Relaxed structures from a DFT study of the aqueous cleavage of the W-O bond of WO2(OH)-OWO2OH (a cluster model of WO3) by OH⁻; 4 further explicit waters, hydrolysis

They can include metastable forms and fragments. Learned potentials proposed many of the starting structures.

The reactants' complex (11 H, 12 O and 2 W atoms, charge -1, singlet), relaxed in B3LYP-D4 in a continuum of water:
25
pbc="F F F"
O -1.07 -0.755 3.752
W -0.58 -0.99 2.08
O -2.038 -1.205 1.075
O 0.427 -2.443 1.974
O 0.355 0.515 1.486
W 1.567 1.425 0.24
O 1.691 2.939 1.088
O 2.067 2.143 -1.498
O -0.474 2.037 -0.605
O 3.022 0.573 0.67
O -2.836 1.374 0.42
O 2.015 -2.681 -0.23
O -1.462 -1.084 -1.62
O 1.069 -0.337 -1.111
H 0.119 -0.54 -1.331
H -1.358 1.758 -0.223
H -2.006 -0.362 -1.97
H -3.534 1.373 -0.253
H 2.143 1.483 -2.205
H 2.943 -2.617 0.041
H 1.498 -2.677 0.613
H -1.751 -1.183 -0.682
H -0.561 2.022 -1.57
H -2.715 0.43 0.672
H 1.471 -1.2 -0.813

The products' complex (11 H, 12 O and 2 W atoms, charge -1, singlet), relaxed in B3LYP-D4 in a continuum of water:
25
pbc="F F F"
O 1.033 3.94 -1.281
W 0.637 2.463 -0.42
O 2.114 1.534 -0.146
O -0.176 2.926 1.208
O -0.479 1.477 -1.418
W -1.876 -1.5 0.73
O -3.286 -2.041 1.62
O -0.549 -1.142 1.859
O -1.336 -2.788 -0.373
O -2.347 0.043 -0.237
O -0.28 1.218 3.179
O 0.968 -2.273 -1.441
O 0.392 -0.427 -3.116
O 1.907 -1.088 0.585
H -0.232 2.272 1.982
H 0.058 -2.552 -1.077
H -1.635 0.583 -0.702
H -1.063 1.351 3.736
H -0.411 0.333 2.754
H 0.777 -1.547 -2.147
H 1.424 -1.787 -0.633
H 0.083 0.321 -2.538
H 1.164 -0.083 -3.593
H 2.027 -0.138 0.333
H 1.086 -1.095 1.134
